Relaxed structures: ZnS2C2Se6F6

Hydrostatic pressure was applied to ZnS2C2Se6F6. The atoms and the lattice relaxed at each pressure.

ZnS2C2Se6F6 (R-3), at 2 GPa, relaxed in r2SCAN+D3(BJ) (VASP):
{"group": "R-3", "cell": {"a": 5.977, "c": 29.182}, "sites": [["C", "6c", 0, 0, 0.2054], ["F", "18f", 0.0449, 0.8161, 0.1892], ["S", "6c", 0, 0, 0.2681], ["Se", "18f", 0.0467, 0.2635, 0.6102], ["Zn", "3a", 0, 0, 0]]}

ZnS2C2Se6F6 (R-3), at 2 GPa, relaxed in rev-vdW-DF2 (VASP):
{"group": "R-3", "cell": {"a": 6.027, "c": 29.287}, "sites": [["C", "6c", 0, 0, 0.2054], ["F", "18f", 0.047, 0.8177, 0.1892], ["S", "6c", 0, 0, 0.2683], ["Se", "18f", 0.0477, 0.2649, 0.6102], ["Zn", "3a", 0, 0, 0]]}

ZnS2C2Se6F6 (R-3), at 4 GPa, relaxed in r2SCAN+D3(BJ) (VASP):
{"group": "R-3", "cell": {"a": 5.943, "c": 27.888}, "sites": [["C", "6c", 0, 0, 0.2032], ["F", "18f", 0.0488, 0.231, 0.1863], ["S", "6c", 0, 0, 0.2685], ["Se", "18f", 0.0487, 0.7837, 0.6088], ["Zn", "3a", 0, 0, 0]]}

ZnS2C2Se6F6 (R-3), at 4 GPa, relaxed in rev-vdW-DF2 (VASP):
{"group": "R-3", "cell": {"a": 5.992, "c": 27.822}, "sites": [["C", "6c", 0, 0, 0.2032], ["F", "18f", 0.0503, 0.8191, 0.1861], ["S", "6c", 0, 0, 0.2691], ["Se", "18f", 0.0504, 0.2669, 0.6086], ["Zn", "3a", 0, 0, 0]]}

ZnS2C2Se6F6 (R-3), at 6 GPa, relaxed in r2SCAN+D3(BJ) (VASP):
{"group": "R-3", "cell": {"a": 5.912, "c": 27.005}, "sites": [["C", "6c", 0, 0, 0.202], ["F", "18f", 0.0503, 0.818, 0.1845], ["S", "6c", 0, 0, 0.2692], ["Se", "18f", 0.0504, 0.2663, 0.6078], ["Zn", "3a", 0, 0, 0]]}

ZnS2C2Se6F6 (R-3), at 6 GPa, relaxed in rev-vdW-DF2 (VASP):
{"group": "R-3", "cell": {"a": 5.958, "c": 26.868}, "sites": [["C", "6c", 0, 0, 0.2021], ["F", "18f", 0.0514, 0.819, 0.1844], ["S", "6c", 0, 0, 0.2702], ["Se", "18f", 0.0529, 0.2687, 0.6076], ["Zn", "3a", 0, 0, 0]]}

ZnS2C2Se6F6 (R-3), at 8 GPa, relaxed in r2SCAN+D3(BJ) (VASP):
{"group": "R-3", "cell": {"a": 5.879, "c": 26.373}, "sites": [["C", "6c", 0, 0, 0.2013], ["F", "18f", 0.0512, 0.2334, 0.1834], ["S", "6c", 0, 0, 0.27], ["Se", "18f", 0.052, 0.7845, 0.6071], ["Zn", "3a", 0, 0, 0]]}

ZnS2C2Se6F6 (R-3), at 8 GPa, relaxed in rev-vdW-DF2 (VASP):
{"group": "R-3", "cell": {"a": 5.921, "c": 26.212}, "sites": [["C", "6c", 0, 0, 0.2016], ["F", "18f", 0.0517, 0.2335, 0.1835], ["S", "6c", 0, 0, 0.2713], ["Se", "18f", 0.0554, 0.7848, 0.6069], ["Zn", "3a", 0, 0, 0]]}
